Relaxed surfaces of Y2Mn3Al9 (Cmcm)

Miller indices refer to the conventional cell with roughly a = 12.9 Å, b = 7.6 Å, c = 9.6 Å. A slab's termination, or an adsorbate's site, needn't be the most stable one. Unless it was free, the lattice is the bulk crystal's, which may come from another functional.

A (001) slab (36 Al, 12 Mn and 8 Y atoms, net moment 35.8 μB), relaxed in r2SCAN with the first 28 atoms held:
56
Lattice="7.555 0 0 -3.6983 6.588 0 0 0 32.7745" pbc="T T F"
Y 2.461 0.041 12.432
Y -1.168 2.166 12.432
Al 3.331 2.957 12.432
Al 0.948 4.352 12.432
Al 3.352 5.726 12.432
Al 5.045 4.376 14.084
Al 1.347 6.541 14.084
Al 1.311 2.239 14.309
Mn 0 0 14.822
Mn 3.897 2.141 14.822
Mn -0.041 4.447 14.822
Al 2.546 4.349 15.336
Al 2.51 0.047 15.561
Al -1.188 2.212 15.561
Al 0.504 0.861 17.213
Al 2.909 2.236 17.213
Al 0.526 3.631 17.213
Y 5.025 4.422 17.213
Y 1.396 6.547 17.213
Al 2.51 0.047 18.865
Al -1.188 2.212 18.865
Al 2.546 4.349 19.09
Mn 0 0 19.604
Mn 3.897 2.141 19.604
Mn -0.041 4.447 19.604
Al 1.311 2.239 20.118
Al 5.045 4.376 20.343
Al 1.347 6.541 20.343
Al 0.503 0.859 7.566
Al 2.871 2.216 7.677
Al 0.527 3.589 7.677
Y 5.048 4.421 7.692
Y 1.384 6.566 7.692
Al 2.493 0.062 9.285
Al -1.166 2.204 9.285
Al 2.549 4.354 9.476
Mn 3.935 2.13 10.044
Mn -0.069 4.474 10.044
Mn 3.847 6.571 10.026
Al 1.31 2.238 10.458
Al 5.033 4.373 10.785
Al 1.35 6.529 10.785
Y 2.471 0.022 21.975
Y -1.191 2.166 21.975
Al 3.34 2.959 21.991
Al 0.945 4.361 21.991
Al 3.362 5.744 22.002
Al 5.089 4.38 23.826
Al 1.328 6.581 23.826
Al 1.285 2.195 23.888
Mn 0.033 0.056 24.361
Mn 3.845 2.139 24.4
Mn -0.018 4.4 24.4
Al 2.573 4.395 24.436
Al 2.518 0.004 25.128
Al -1.229 2.198 25.128

A (100) slab (36 Al, 12 Mn and 8 Y atoms, net moment 37 μB), relaxed in r2SCAN:
56
Lattice="7.6339 0 0 0 9.5632 0 0 0 26.383" pbc="T T F"
Mn 0 0 7.568
Mn 0 4.782 7.568
Al 5.1 0.748 7.691
Al 5.1 4.033 7.691
Al 2.534 5.53 7.691
Al 2.534 8.815 7.691
Y 2.462 2.391 7.843
Y 5.172 7.172 7.843
Al 7.187 2.391 8.541
Al 0.447 7.172 8.541
Mn 3.817 0 9.938
Al 1.229 0.477 9.933
Al 4.816 2.391 9.868
Al 1.229 4.304 9.933
Mn 3.817 4.782 9.938
Al 6.405 5.259 9.933
Al 2.818 7.172 9.868
Al 6.405 9.086 9.933
Al 7.235 2.391 11.324
Al 0.399 7.172 11.324
Y 2.553 2.391 12.011
Y 5.081 7.172 12.011
Al 5.142 0.761 12.072
Al 5.142 4.02 12.072
Al 2.492 5.543 12.072
Al 2.492 8.802 12.072
Mn 0 0 12.237
Mn 0 4.782 12.237
Mn 3.817 0 14.146
Mn 3.817 4.782 14.146
Al 1.325 0.761 14.311
Al 1.325 4.02 14.311
Al 6.309 5.543 14.311
Al 6.309 8.802 14.311
Y 6.37 2.391 14.372
Y 1.264 7.172 14.372
Al 3.418 2.391 15.059
Al 4.216 7.172 15.059
Mn 0 0 16.445
Al 5.046 0.477 16.45
Al 5.046 4.304 16.45
Mn 0 4.782 16.445
Al 2.588 5.259 16.45
Al 2.588 9.086 16.45
Al 0.999 2.391 16.515
Al 6.635 7.172 16.515
Al 3.37 2.391 17.842
Al 4.264 7.172 17.842
Y 6.279 2.391 18.54
Y 1.355 7.172 18.54
Al 1.283 0.748 18.692
Al 1.283 4.033 18.692
Al 6.351 5.53 18.692
Al 6.351 8.815 18.692
Mn 3.817 0 18.815
Mn 3.817 4.782 18.815

A (110) slab (36 Al, 12 Mn and 8 Y atoms, net moment 35.9 μB), relaxed in r2SCAN:
56
Lattice="7.555 0 0 0 9.5632 0 0 0 27.8024" pbc="T T F"
Al 0.821 2.391 7.533
Al 2.524 0.231 8.294
Al 2.524 4.551 8.294
Al 5.076 5.508 8.313
Al 0.836 7.172 8.277
Al 5.076 8.837 8.313
Mn 7.489 0.114 8.389
Y 5.068 2.391 8.393
Mn 7.489 4.668 8.389
Al 3.381 7.172 9.61
Y 1.443 2.391 10.529
Al 1.313 5.566 10.513
Al 1.313 8.779 10.513
Al 6.352 0.742 10.645
Al 6.352 4.04 10.645
Mn 3.824 4.798 10.619
Mn 3.824 9.547 10.619
Y 6.274 7.172 10.654
Al 4.358 2.391 11.445
Mn 0.197 4.789 12.728
Y 2.701 7.172 12.727
Mn 0.197 9.556 12.728
Al 2.656 0.756 12.836
Al 6.79 2.391 12.826
Al 2.656 4.026 12.836
Al 5.162 5.283 12.858
Al 5.162 9.062 12.858
Al 7.189 7.172 13.567
Al 4.381 2.391 14.236
Al 6.409 0.501 14.945
Al 6.409 4.28 14.945
Al 1.36 5.537 14.966
Al 4.78 7.172 14.977
Al 1.36 8.808 14.966
Mn 3.819 0.007 15.075
Y 1.314 2.391 15.076
Mn 3.819 4.774 15.075
Al 7.212 7.172 16.357
Y 5.296 2.391 17.148
Mn 0.191 0.016 17.183
Mn 0.191 4.765 17.183
Al 5.219 5.524 17.158
Al 5.219 8.821 17.158
Al 2.702 0.784 17.289
Al 2.702 3.997 17.289
Y 2.572 7.172 17.274
Al 0.634 2.391 18.192
Mn 4.081 4.895 19.413
Y 6.503 7.172 19.409
Mn 4.081 9.449 19.413
Al 6.494 0.726 19.489
Al 3.18 2.391 19.525
Al 6.494 4.056 19.489
Al 1.492 5.012 19.508
Al 1.492 9.333 19.508
Al 3.194 7.172 20.27

A (310) slab (54 Al, 18 Mn and 12 Y atoms, net moment 44.3 μB), relaxed in r2SCAN:
84
Lattice="9.5632 0 0 0 13.1769 0 0 0 25.4887" pbc="T T F"
Al 0.188 8.686 7.839
Al 4.594 8.686 7.839
Al 0.828 13.098 7.791
Al 3.954 13.098 7.791
Y 7.172 13.115 7.785
Al 0.89 4.249 7.943
Al 3.891 4.249 7.943
Y 7.172 4.318 7.902
Al 2.391 10.875 8.01
Al 7.172 7.386 8.306
Al 7.172 10.132 8.45
Al 2.391 6.325 8.566
Mn 4.919 2.057 8.747
Mn 9.426 2.057 8.747
Al 2.391 2.159 8.667
Mn 4.91 6.42 8.925
Mn 9.435 6.42 8.925
Mn 0.006 10.948 9.008
Mn 4.775 10.948 9.008
Al 7.172 2.115 9.923
Y 2.391 8.759 10.169
Al 5.453 13.123 10.248
Al 8.892 13.123 10.248
Al 5.297 4.198 10.276
Al 9.047 4.198 10.276
Al 5.573 8.661 10.269
Al 8.771 8.661 10.269
Y 2.391 12.917 10.43
Al 0.692 2.094 11.383
Al 4.089 2.094 11.383
Y 7.172 6.328 11.429
Al 0.822 6.397 11.385
Al 3.96 6.397 11.385
Al 0.646 10.761 11.601
Al 4.136 10.761 11.601
Y 7.172 10.941 11.554
Al 2.391 4.217 12.02
Al 7.172 0.752 12.209
Al 7.172 3.457 12.276
Mn 4.794 8.507 12.712
Mn 9.551 8.507 12.712
Mn 0 12.995 12.744
Mn 4.782 12.995 12.744
Mn 0.012 4.306 12.776
Mn 4.77 4.306 12.776
Al 2.391 9.357 13.213
Al 2.391 12.062 13.279
Al 7.172 8.596 13.469
Y 2.391 1.872 13.935
Al 5.428 2.052 13.887
Al 8.917 2.052 13.887
Al 5.604 6.416 14.103
Al 8.741 6.416 14.103
Y 2.391 6.485 14.06
Al 5.474 10.719 14.105
Al 8.871 10.719 14.105
Y 7.172 13.074 15.059
Al 0.792 4.153 15.22
Al 3.99 4.153 15.22
Al 0.516 8.615 15.212
Al 4.266 8.615 15.212
Al 0.672 12.867 15.241
Al 4.11 12.867 15.241
Y 7.172 4.054 15.32
Al 2.391 10.698 15.565
Mn 4.788 1.865 16.481
Mn 9.557 1.865 16.481
Mn 0.128 6.393 16.564
Mn 4.653 6.393 16.564
Mn 0.137 10.756 16.742
Mn 4.644 10.756 16.742
Al 7.172 10.654 16.821
Al 7.172 6.488 16.923
Al 2.391 2.681 17.039
Al 2.391 5.427 17.182
Al 7.172 1.938 17.479
Al 5.672 8.564 17.546
Al 8.673 8.564 17.546
Y 2.391 8.496 17.587
Al 4.97 4.128 17.65
Al 9.375 4.128 17.65
Y 2.391 12.875 17.703
Al 5.609 12.892 17.698
Al 8.735 12.892 17.698

A (111) slab (36 Al, 12 Mn and 8 Y atoms, net moment 37.5 μB), relaxed in r2SCAN with the first 22 atoms held:
56
Lattice="7.555 0 0 3.6983 11.6128 0 0 0 26.1807" pbc="T T F"
Al 6.403 2.094 11.096
Al 2.669 6.213 11.337
Y 6.318 10.021 11.326
Al 4.383 4.047 11.569
Mn 7.754 6.861 11.699
Al 5.167 7.229 12.07
Y 1.327 3.598 12.22
Al 8.902 11.432 12.19
Mn 0.158 0.401 12.648
Al 2.669 0.983 13.105
Y 10.243 8.816 13.075
Al 6.403 5.185 13.225
Mn 3.816 5.553 13.597
Al 7.188 8.367 13.727
Y 5.253 2.393 13.97
Al 8.901 6.202 13.958
Al 5.167 10.32 14.2
Mn 7.754 10.799 14.411
Al 0.663 1.881 14.714
Al 4.805 7.576 14.875
Al 10.224 11.367 14.888
Al 2.669 3.703 14.98
Y 2.699 0.909 7.812
Mn 7.494 9.348 8.128
Al 10.044 9.455 8.057
Al 7.19 0.551 8.279
Al 5.019 9.9 8.469
Y 8.919 6.183 8.623
Al 5.227 2.562 8.788
Mn 7.865 2.957 8.922
Al 4.371 5.651 9.249
Al 2.757 3.539 9.373
Al 6.315 7.453 9.463
Al 8.556 11.376 9.454
Mn 3.821 8.08 9.928
Al 6.716 4.857 10.289
Al 1.343 1.035 10.449
Al 8.882 8.739 10.369
Al 3.392 10.519 10.601
Mn 3.798 1.617 10.873
Mn 7.709 4.318 15.362
Al 8.902 8.91 15.838
Al 3.046 1.056 15.869
Al 5.231 5.011 15.873
Al 7.209 6.756 16.091
Mn 3.815 9.535 16.259
Al 6.357 9.999 16.579
Al 6.53 2.503 16.836
Y 2.591 6.178 16.776
Al 0.67 0.27 17.03
Mn 4.066 3.103 17.195
Al 1.504 2.935 17.26
Al 5.149 7.733 17.62
Y 8.871 11.476 17.604
Mn 7.724 8.318 18.182
Al 10.236 8.766 18.355

A (201) slab (36 Al, 12 Mn and 8 Y atoms, net moment 36.3 μB), relaxed in r2SCAN with the first 23 atoms held:
56
Lattice="7.6339 0 0 -3.8169 11.5743 0 0 0 26.0668" pbc="T T F"
Al 1.309 7.305 11.176
Y 5.096 3.438 11.292
Al -2.594 11.428 11.394
Al 3.399 9.099 11.477
Mn 3.817 0.278 11.683
Al 0.418 3.031 11.889
Al 6.411 0.703 11.972
Y -1.279 8.692 12.074
Al 2.508 4.825 12.19
Mn 0 5.514 12.491
Al 2.819 2.253 13.03
Al 5.126 6.046 13.022
Al 1.309 10.035 13.037
Mn 3.817 10.567 13.568
Al -1.309 11.256 13.869
Y 2.538 7.389 13.986
Al -1.223 3.804 14.087
Al 0.418 1.476 14.17
Mn 3.817 4.229 14.376
Al -0.418 6.982 14.583
Al 1.223 4.653 14.666
Y 5.096 1.069 14.767
Al -2.508 8.776 14.884
Al 1.211 2.29 7.754
Mn 3.728 2.757 8.075
Al 6.357 3.342 8.449
Y -1.278 11.142 8.633
Al 4.337 5.189 8.725
Al 2.488 7.913 8.848
Mn -0.093 7.929 8.966
Al 3.373 10.661 9.187
Al 5.149 0.924 9.345
Y 1.351 4.863 9.333
Al -2.613 8.432 9.29
Mn -0.016 1.527 9.814
Al 1.003 9.939 10.243
Al 2.477 2.142 10.325
Al -1.293 6.027 10.279
Mn 3.836 6.62 10.806
Mn 0 9.462 15.205
Al 2.472 2.395 15.722
Al 2.526 10.032 15.709
Al 4.849 6.143 15.807
Mn -0.025 2.963 16.276
Al 5.16 3.6 16.726
Y -2.464 11.227 16.702
Al -0.401 5.454 16.866
Al 1.264 7.817 16.9
Mn 3.777 8.123 17.045
Al -1.32 8.167 17.189
Y 2.565 4.985 17.419
Al 0.495 10.745 17.419
Al 6.403 1.056 17.619
Mn 3.762 1.696 17.907
Al 1.292 2.268 18.291
Al 2.83 10.011 18.406

A (023) slab (90 Al, 30 Mn and 20 Y atoms, net moment 91 μB), relaxed in r2SCAN with the first 43 atoms held:
140
Lattice="13.0399 0 0 6.5199 14.919 0 0 0 27.5053" pbc="T T F"
Al 11.659 10.913 11.636
Al 14.42 10.913 11.636
Al 10.897 13.577 11.564
Al 15.182 13.577 11.564
Al 6.52 13.786 11.681
Al 6.52 2.434 12.487
Mn 4.238 6.13 12.515
Mn 8.801 6.13 12.515
Mn 13.04 6.13 12.515
Al 6.52 9.826 12.543
Al 13.04 13.393 13.349
Al 1.38 1.347 13.395
Al 11.659 1.347 13.395
Y 10.937 8.644 13.53
Y 15.143 8.644 13.53
Al 8.662 13.603 13.467
Al 17.417 13.603 13.467
Al 4.377 3.731 13.556
Al 8.662 3.731 13.556
Al 6.52 5.521 13.693
Mn 6.52 12.125 13.739
Mn 10.758 12.125 13.739
Mn 15.321 12.125 13.739
Al 13.04 3.81 13.784
Y 4.417 0.686 13.947
Y 8.623 0.686 13.947
Al 10.897 5.599 13.921
Al 15.182 5.599 13.921
Al 8.662 10.647 14.01
Al 17.417 10.647 14.01
Al 5.139 7.983 14.082
Al 7.9 7.983 14.082
Al 13.04 10.857 14.128
Al 6.52 14.424 14.934
Mn 2.282 3.201 14.962
Mn 6.52 3.201 14.962
Mn 10.758 3.201 14.962
Al 13.04 6.896 14.99
Al 6.52 10.463 15.796
Al 11.659 13.337 15.841
Al 14.42 13.337 15.841
Al 10.897 10.673 15.913
Al 15.182 10.673 15.913
Al 13.04 0.765 7.867
Al 6.52 4.492 8.549
Al 2.056 4.644 8.47
Al 10.984 4.644 8.47
Al 11.706 7.326 8.509
Al 14.374 7.326 8.509
Y 10.953 14.56 8.696
Y 15.127 14.56 8.696
Mn 4.224 3.209 8.792
Mn 8.816 3.209 8.792
Al 4.393 9.689 8.792
Al 8.647 9.689 8.792
Mn 13.04 3.109 8.906
Al 2.184 1.66 8.971
Al 10.856 1.66 8.971
Y 4.374 6.564 9.028
Y 8.666 6.564 9.028
Al 13.04 9.789 8.992
Al 6.52 11.444 9.009
Al 10.852 11.465 9.006
Al 15.227 11.465 9.006
Al 6.52 1.867 9.217
Al 7.917 13.83 9.169
Al 18.163 13.83 9.169
Al 13.04 5.413 10.021
Mn 6.52 9.058 10.006
Mn 10.723 9.106 10.047
Mn 15.357 9.106 10.047
Al 13.04 12.742 10.007
Al 13.04 1.363 10.827
Al 4.38 1.654 10.995
Al 8.66 1.654 10.995
Al 5.126 4.305 10.969
Al 7.914 4.305 10.969
Al 10.893 6.662 11.097
Al 15.187 6.662 11.097
Al 13.04 8.381 11.195
Y 8.652 11.601 11.153
Y 17.428 11.601 11.153
Mn 2.308 0.132 11.272
Mn 6.52 0.141 11.263
Mn 10.732 0.132 11.272
Al 6.52 6.708 11.253
Y 2.085 3.626 11.475
Y 10.955 3.626 11.475
Al 4.385 8.518 11.464
Al 8.655 8.518 11.464
Al 2.127 0.813 16.017
Al 10.913 0.813 16.017
Y 4.428 5.702 15.983
Y 8.612 5.702 15.983
Al 13.04 2.638 16.215
Mn 4.223 9.196 16.191
Mn 8.816 9.196 16.191
Mn 13.04 9.175 16.176
Al 6.52 0.919 16.314
Al 4.374 2.685 16.376
Al 8.665 2.685 16.376
Y 8.631 12.656 16.391
Y 17.449 12.656 16.391
Al 11.649 5.042 16.509
Al 14.431 5.042 16.509
Al 10.882 7.699 16.484
Al 15.197 7.699 16.484
Al 6.52 7.943 16.613
Al 13.04 11.466 17.339
Mn 4.205 0.274 17.413
Mn 8.835 0.274 17.413
Mn 13.04 0.295 17.478
Al 6.52 3.924 17.451
Al 13.04 7.417 18.134
Al 5.143 10.342 18.341
Al 7.897 10.342 18.341
Y 2.141 2.806 18.444
Y 10.899 2.806 18.444
Al 4.342 7.651 18.464
Al 8.698 7.651 18.464
Al 10.965 12.886 18.513
Al 15.115 12.886 18.513
Mn 6.52 6.214 18.558
Mn 10.756 6.139 18.697
Mn 15.324 6.139 18.697
Al 13.04 14.623 18.711
Y 10.912 9.786 18.816
Y 15.168 9.786 18.816
Al 6.52 12.886 18.824
Al 8.666 14.643 18.861
Al 17.414 14.643 18.861
Al 5.17 2.068 18.981
Al 7.87 2.068 18.981
Al 4.457 4.719 18.995
Al 8.583 4.719 18.995
Al 13.04 4.857 18.95
Al 6.52 8.512 19.635
Mn 8.852 12.224 19.84
Mn 17.228 12.224 19.84
Mn 13.04 12.014 19.918

A (101) slab (54 Al, 18 Mn and 12 Y atoms, net moment 56.2 μB), relaxed in r2SCAN with the first 34 atoms held:
84
Lattice="7.6339 0 0 0 16.1708 0 0 0 26.6105" pbc="T T F"
Al 5.126 2.563 11.249
Y 6.355 5.374 11.236
Al 6.325 10.648 11.249
Y 5.096 13.459 11.236
Al 6.411 0.094 11.506
Al 5.04 8.18 11.506
Mn 3.817 0.398 11.92
Mn 0 8.483 11.92
Al 1.223 0.702 12.334
Al 2.594 8.787 12.334
Y 2.538 3.508 12.605
Al 1.309 6.319 12.591
Y 1.279 11.593 12.605
Al 2.508 14.404 12.591
Al 7.216 2.925 13.032
Al 4.235 11.011 13.032
Mn 3.817 6.644 13.269
Mn 0 14.729 13.269
Al 4.815 1.812 13.848
Al 6.325 7.193 13.783
Al 6.636 9.897 13.848
Al 5.126 15.278 13.783
Al 5.126 4.517 13.913
Al 6.325 12.602 13.913
Mn 0 5.066 14.427
Mn 3.817 13.151 14.427
Al 7.216 0.699 14.664
Al 4.235 8.784 14.664
Y 2.538 0.116 15.092
Al 2.508 5.391 15.105
Y 1.279 8.202 15.092
Al 1.309 13.476 15.105
Al 1.223 2.922 15.362
Al 2.594 11.007 15.362
Mn 7.514 5.764 8.07
Al 2.463 5.865 8.062
Mn 3.937 13.849 8.07
Al 1.353 13.95 8.062
Al 5.011 6.036 8.503
Al 6.44 14.122 8.503
Al 6.336 3.498 8.673
Al 5.115 11.583 8.673
Y 5.048 0.693 8.783
Y 6.402 8.778 8.783
Al 0.413 0.121 9.2
Al 3.404 8.206 9.2
Mn 3.848 3.839 9.335
Mn 7.602 11.924 9.335
Al 1.265 4.284 9.834
Al 2.551 12.37 9.834
Al 2.462 1.733 9.974
Al 1.009 7.139 9.977
Al 1.355 9.819 9.974
Al 2.808 15.225 9.977
Mn 7.593 2.209 10.548
Mn 3.858 10.294 10.548
Al 3.386 5.916 10.823
Al 0.431 14.001 10.823
Mn 3.818 3.217 15.789
Mn 7.633 11.302 15.789
Al 6.403 3.49 16.121
Al 5.048 11.575 16.121
Al 5.168 1.029 16.409
Al 6.283 9.114 16.409
Y 5.082 6.281 16.468
Y 6.369 14.366 16.468
Al 0.437 5.741 16.915
Al 3.38 13.826 16.915
Mn 0.039 1.336 17.09
Mn 3.778 9.421 17.09
Al 2.472 1.902 17.764
Al 2.776 4.609 17.775
Al 1.345 9.987 17.764
Al 1.04 12.694 17.775
Al 2.511 7.338 17.864
Al 1.306 15.424 17.864
Mn 7.539 7.911 18.341
Mn 3.912 15.996 18.341
Al 0.409 3.491 18.394
Al 3.408 11.576 18.394
Y 5.126 2.88 18.802
Y 6.325 10.965 18.802
Al 6.396 0.089 18.863
Al 5.055 8.175 18.863

A (112) slab (54 Al, 18 Mn and 12 Y atoms, net moment 56.8 μB), relaxed in r2SCAN with the first 32 atoms held:
84
Lattice="7.555 0 0 -0.1585 16.2807 0 0 0 27.9693" pbc="T T F"
Al 6.244 9.936 11.748
Al 0.504 6.325 12.05
Mn 7.514 2.019 12.221
Mn 3.658 10.159 12.221
Al 2.546 2.399 12.58
Al 1.188 10.65 12.778
Y 2.53 13.409 12.816
Al 2.909 5.212 12.857
Al 2.51 7.954 12.909
Al 1.188 16.17 12.854
Al 7.029 12.769 13.281
Mn 3.857 0.286 13.479
Mn 0 8.426 13.479
Al 0.526 4.083 13.677
Al 5.045 8.898 14.049
Al 6.367 0.682 14.104
Y 5.025 3.443 14.141
Al 4.646 11.64 14.101
Al 6.367 6.202 14.18
Al 5.009 14.453 14.378
Mn 3.897 6.693 14.737
Mn 0.041 14.834 14.737
Al 7.051 10.528 14.908
Al 1.311 6.916 15.21
Y 1.396 1.724 15.39
Y 2.461 9.797 15.438
Al 2.51 15.21 15.376
Al 1.188 12.591 15.452
Al 2.546 4.604 15.618
Al 4.361 0.993 15.92
Mn -0.041 4.827 16.091
Mn 3.658 12.968 16.091
Y 1.216 12.546 7.823
Al 4.14 11.667 8.126
Mn 7.332 15.528 8.338
Al 2.318 15.728 8.309
Al 4.86 15.991 8.837
Al 6.113 13.35 8.926
Y 6.416 2.425 8.974
Al 6.539 10.669 8.963
Al 5.101 5.181 9.129
Al 3.348 1.887 9.402
Mn 0.005 5.69 9.529
Mn 3.624 13.797 9.594
Al 4.253 9.495 9.797
Al 2.582 5.985 10.125
Al 0.975 0.761 10.242
Y 1.176 8.795 10.232
Al 2.53 11.531 10.324
Al 1.15 14.292 10.294
Al 1.345 3.517 10.467
Mn 3.9 3.865 10.87
Mn 0.082 12.044 10.854
Al 3.217 15.867 11.056
Al 5.01 12.226 11.218
Al 6.38 4.245 11.487
Y 5.109 7.077 11.535
Al 5.058 1.643 11.584
Y 6.131 15.138 11.586
Al 6.215 13.364 16.519
Al 5.045 5.316 16.648
Y 6.368 8.049 16.649
Al 6.398 2.617 16.722
Al 6.585 16.106 16.743
Al 5.053 10.915 16.875
Al 3.324 7.403 17.143
Mn 3.898 3.075 17.358
Mn 0.062 11.261 17.392
Al 4.209 14.973 17.565
Al 1.401 3.506 17.992
Al 0.961 6.207 17.993
Al 2.558 11.642 18.014
Y 1.147 14.408 17.991
Al 2.686 0.86 18.121
Al 1.268 9.13 18.243
Mn 3.838 9.44 18.647
Al 5.218 1.174 18.669
Mn 0.215 1.32 18.665
Al 3.365 5.109 18.815
Y 6.376 4.432 19.224
Al 6.309 9.851 19.213
Al 5.037 7.249 19.381
Al 2.492 7.444 19.913
Mn 7.476 7.572 19.982

A (221) slab (72 Al, 24 Mn and 16 Y atoms, net moment 74.7 μB), relaxed in r2SCAN with the first 44 atoms held:
112
Lattice="7.555 0 0 3.6983 20.2293 0 0 0 27.8207" pbc="T T F"
Al 1.346 4.773 11.832
Al 5.167 11.174 11.776
Y 8.951 18.212 11.789
Mn 3.816 5.448 12.139
Al 4.383 7.975 12.146
Al 6.403 5.966 12.214
Y 2.688 12.972 12.319
Al 6.367 19.746 12.41
Mn 0.158 0.23 12.606
Al 7.209 2.771 12.571
Al 4.361 17.918 12.642
Al 5.203 0.944 12.803
Y 8.882 7.717 12.894
Al 5.167 14.724 12.999
Al 7.188 12.715 13.067
Mn 7.754 15.241 13.074
Y 2.619 2.477 13.424
Al 6.403 9.515 13.437
Al 10.224 15.917 13.381
Mn 3.816 9.969 13.696
Al 5.203 4.068 13.879
Al 8.901 10.691 13.87
Al 6.765 17.471 13.942
Mn 7.714 4.751 14.164
Al 2.669 5.434 14.449
Al 4.805 12.261 14.386
Al 10.224 19.04 14.457
Mn 7.754 19.762 14.631
Y 5.253 7.025 14.903
Al 8.901 13.815 14.946
Al 5.167 20.216 14.89
Mn 3.816 14.49 15.254
Al 6.403 15.008 15.329
Al 4.383 17.016 15.261
Y 6.545 1.785 15.433
Al 2.669 8.558 15.525
Mn 7.714 9.272 15.721
Al 7.209 11.813 15.685
Al 8.218 6.731 15.757
Al 5.203 9.986 15.917
Y 8.882 16.759 16.009
Al 1.469 3.536 16.113
Al 3.489 1.527 16.181
Mn 4.056 4.054 16.188
Al 1.299 6.346 7.772
Mn 3.816 6.818 7.851
Al 2.764 1.004 8.228
Al 6.407 7.52 8.197
Al 8.444 14.623 8.213
Mn 7.791 1.626 8.292
Al 5.026 16.002 8.642
Al 5.172 2.21 8.667
Y 8.972 9.192 8.737
Al 10.007 16.88 8.939
Al 8.117 19.216 9.017
Mn 7.421 16.742 9.088
Y 2.672 3.942 9.188
Al 6.327 10.725 9.214
Al 3.36 14.023 9.258
Al 4.366 8.903 9.399
Al 8.859 12.27 9.448
Mn 3.787 11.464 9.516
Y 5.017 18.859 9.696
Al 7.217 3.733 9.831
Al 5.224 5.622 9.815
Mn 7.765 6.226 10.045
Al 6.39 0.491 10.343
Al 2.686 6.872 10.278
Y 6.229 13.666 10.255
Mn 3.834 0.928 10.631
Al 1.354 1.633 10.73
Al 6.734 8.475 10.77
Al 8.847 15.223 10.777
Mn 3.813 15.927 11.056
Al 4.857 3.23 11.235
Al 2.693 9.964 11.364
Mn 7.802 10.789 11.44
Al 6.331 16.615 11.37
Al 6.525 4.741 16.479
Y 2.612 11.529 16.576
Al 6.391 18.587 16.57
Mn 3.75 18.961 16.876
Al 8.868 19.759 16.945
Al 5.245 13.118 16.954
Al 3.014 6.25 17.102
Mn 7.76 13.811 17.278
Al 1.173 1.04 17.58
Al 6.53 7.864 17.587
Al 2.724 14.512 17.551
Mn 4.047 8.578 17.694
Al 9.039 9.011 17.983
Al 5.097 2.619 18.105
Y 5.346 16.059 18.065
Mn 7.566 3.22 18.378
Al 2.631 3.656 18.465
Al 8.258 5.726 18.52
Y 6.557 10.87 18.634
Mn 7.801 18.289 18.836
Al 3.475 0.602 18.871
Al 10.284 17.492 18.914
Y 5.217 5.541 19.088
Al 8.22 15.722 19.072
Al 5.234 18.97 19.077
Mn 4.149 12.979 19.232
Al 3.464 10.494 19.331
Al 9.117 12.868 19.404
Y 6.504 0.37 19.477
Al 2.721 7.311 19.659
Al 6.541 13.732 19.688
Mn 7.651 7.834 20.019
Al 5.131 8.465 20.097
Al 3.146 15.114 20.11

A (001) slab (72 Al, 24 Mn and 16 Y atoms, net moment 70.7 μB), relaxed in r2SCAN:
112
Lattice="7.6339 0 0 0 13.0399 0 0 0 34.4265" pbc="T T F"
Al 4.914 6.52 7.628
Y 2.565 4.575 7.796
Al 7.278 5.173 7.76
Al 7.278 7.867 7.76
Y 2.565 8.465 7.796
Al 5.186 4.323 9.223
Al 5.186 8.717 9.223
Al 1.263 2.152 9.27
Al 1.263 10.888 9.27
Al 1.256 6.52 9.682
Al 5.056 0 9.975
Mn 3.75 2.3 9.969
Mn 3.75 10.74 9.969
Mn 0.033 0 10.059
Mn 0.039 4.242 10.099
Mn 3.827 6.52 10.062
Mn 0.039 8.797 10.099
Al 6.399 6.52 10.446
Al 2.52 0 10.528
Al 6.342 2.168 10.606
Al 6.342 10.872 10.606
Al 2.507 4.367 10.851
Al 2.507 8.673 10.851
Al 6.614 0 12.412
Al 4.205 1.425 12.388
Y 1.22 2.113 12.449
Y 5.133 4.411 12.4
Y 5.133 8.629 12.4
Y 1.22 10.927 12.449
Al 4.205 11.615 12.388
Al 0.429 5.16 12.461
Al 2.864 6.52 12.462
Al 0.429 7.88 12.461
Al 6.292 2.137 14.078
Al 2.522 4.368 14.075
Al 2.522 8.672 14.075
Al 6.292 10.902 14.078
Al 2.582 0 14.25
Al 6.41 6.52 14.314
Mn 7.611 0 14.807
Mn 3.805 2.268 14.816
Mn 7.63 4.224 14.834
Mn 3.816 6.52 14.839
Mn 7.63 8.816 14.834
Mn 3.805 10.772 14.816
Al 5.017 0 15.347
Al 1.219 6.52 15.321
Al 5.115 4.373 15.548
Al 5.115 8.667 15.548
Al 1.306 2.133 15.558
Al 1.306 10.907 15.558
Al 0.985 0 17.209
Al 3.384 1.38 17.215
Y 6.345 2.106 17.214
Y 2.528 4.414 17.212
Al 7.201 5.14 17.212
Al 4.802 6.52 17.218
Al 7.201 7.9 17.212
Y 2.528 8.626 17.212
Y 6.345 10.934 17.214
Al 3.384 11.66 17.215
Al 1.298 2.147 18.878
Al 5.123 4.387 18.869
Al 5.123 8.653 18.869
Al 1.298 10.893 18.878
Al 5.036 0 19.106
Al 1.201 6.52 19.079
Mn 7.633 0 19.587
Mn 3.813 2.296 19.592
Mn 7.622 4.252 19.61
Mn 3.794 6.52 19.62
Mn 7.622 8.788 19.61
Mn 3.813 10.744 19.592
Al 2.593 0 20.113
Al 6.399 6.52 20.176
Al 2.476 4.383 20.348
Al 2.476 8.657 20.348
Al 6.339 2.152 20.352
Al 6.339 10.888 20.352
Al 6.681 0 21.964
Al 4.246 1.36 21.966
Y 1.316 2.109 22.027
Y 5.037 4.407 21.977
Al 0.388 5.095 22.039
Al 2.797 6.52 22.015
Al 0.388 7.945 22.039
Y 5.037 8.633 21.977
Y 1.316 10.931 22.027
Al 4.246 11.68 21.966
Al 6.324 2.153 23.576
Al 6.324 10.887 23.576
Al 2.525 4.352 23.821
Al 2.525 8.688 23.821
Al 6.337 6.52 23.898
Al 2.583 0 23.98
Mn 3.856 2.278 24.327
Mn 3.856 10.762 24.327
Mn 0.01 0 24.364
Mn 3.85 6.52 24.368
Mn 7.567 4.22 24.458
Al 1.239 6.52 24.451
Mn 7.567 8.819 24.458
Al 5.073 0 24.744
Al 1.369 2.197 25.203
Al 5.08 4.368 25.156
Al 5.08 8.672 25.156
Al 1.369 10.843 25.203
Y 6.382 1.945 26.63
Y 6.382 11.095 26.63
Al 3.461 1.347 26.667
Al 3.461 11.693 26.667
Al 1.098 0 26.798
